Relaxed point defects in CdMgSe2 (P-4m2)

Each is one defect in a periodic cell, named by the atoms that it adds and removes. Nearby atoms may have rearranged, and its site needn't be the most stable one. Unless it was free, the lattice is the bulk crystal's, which may come from another functional.

One Cd vacancy (Cd23Mg24Se48), relaxed in r2SCAN:
95
Lattice="8.5513 8.5513 0 -8.5513 8.5513 0 0 0 18.0819" pbc="T T T"
Cd 0 8.551 0.045
Cd -4.276 4.276 0.109
Cd 4.276 4.276 0.109
Se 0 1.203 1.639
Se 0 6.363 1.578
Se -4.338 6.47 1.562
Se 4.338 6.47 1.562
Se -4.338 10.633 1.562
Se 4.338 10.633 1.562
Se 0 10.74 1.578
Se 0 15.9 1.639
Cd -2.205 6.392 3.105
Cd 2.205 6.392 3.105
Cd -2.205 10.711 3.105
Cd 2.205 10.711 3.105
Cd -6.463 6.585 3.168
Cd 6.463 6.585 3.168
Cd -6.463 10.518 3.168
Cd 6.463 10.518 3.168
Se -2.118 4.211 4.618
Se 2.118 4.211 4.618
Se -2.118 12.891 4.618
Se 2.118 12.891 4.618
Se -2.121 8.551 4.659
Se 2.121 8.551 4.659
Se -6.358 8.551 4.914
Se 6.358 8.551 4.914
Mg -4.276 4.276 6.07
Mg 0 4.269 6.102
Mg 4.276 4.276 6.07
Mg 0 8.551 6.119
Mg 0 12.833 6.102
Mg -4.175 8.551 6.219
Mg 4.175 8.551 6.219
Mg 0 0 6.255
Se 0 2.182 7.621
Se -4.239 6.372 7.591
Se 0 6.405 7.558
Se 4.239 6.372 7.591
Se -4.239 10.731 7.591
Se 0 10.697 7.558
Se 4.239 10.731 7.591
Se 0 14.921 7.621
Mg -2.159 2.158 9.043
Mg 2.159 2.158 9.043
Mg -6.392 6.393 9.043
Mg 6.392 6.393 9.043
Mg -2.114 6.395 9.052
Mg 2.114 6.395 9.052
Mg -2.114 10.708 9.052
Mg 2.114 10.708 9.052
Se -2.136 4.278 10.518
Se 2.136 4.278 10.518
Se -6.405 8.551 10.463
Se -2.121 8.551 10.482
Se 2.121 8.551 10.482
Se 6.405 8.551 10.463
Se -2.136 12.825 10.518
Se 2.136 12.825 10.518
Mg 0 0 11.926
Mg -4.27 8.551 11.922
Mg 4.27 8.551 11.922
Mg -4.276 4.276 11.966
Mg 0 4.266 11.974
Mg 4.276 4.276 11.966
Mg 0 8.551 11.964
Mg 0 12.837 11.974
Se 0 2.127 13.38
Se -4.301 6.428 13.378
Se 0 6.413 13.411
Se 4.301 6.428 13.378
Se -4.301 10.674 13.378
Se 0 10.689 13.411
Se 4.301 10.674 13.378
Se 0 14.975 13.38
Cd -2.176 6.434 14.938
Cd 2.176 6.434 14.938
Cd -2.176 10.669 14.938
Cd 2.176 10.669 14.938
Cd -6.428 6.587 14.985
Cd 6.428 6.587 14.985
Cd -6.428 10.516 14.985
Cd 6.428 10.516 14.985
Se -2.227 4.242 16.471
Se 2.227 4.242 16.471
Se -2.132 8.551 16.545
Se 2.132 8.551 16.545
Se -2.227 12.861 16.471
Se 2.227 12.861 16.471
Se -6.643 8.551 16.648
Se 6.643 8.551 16.648
Cd 0 4.676 17.671
Cd 0 12.427 17.671
Cd -4.405 8.551 17.931
Cd 4.405 8.551 17.931
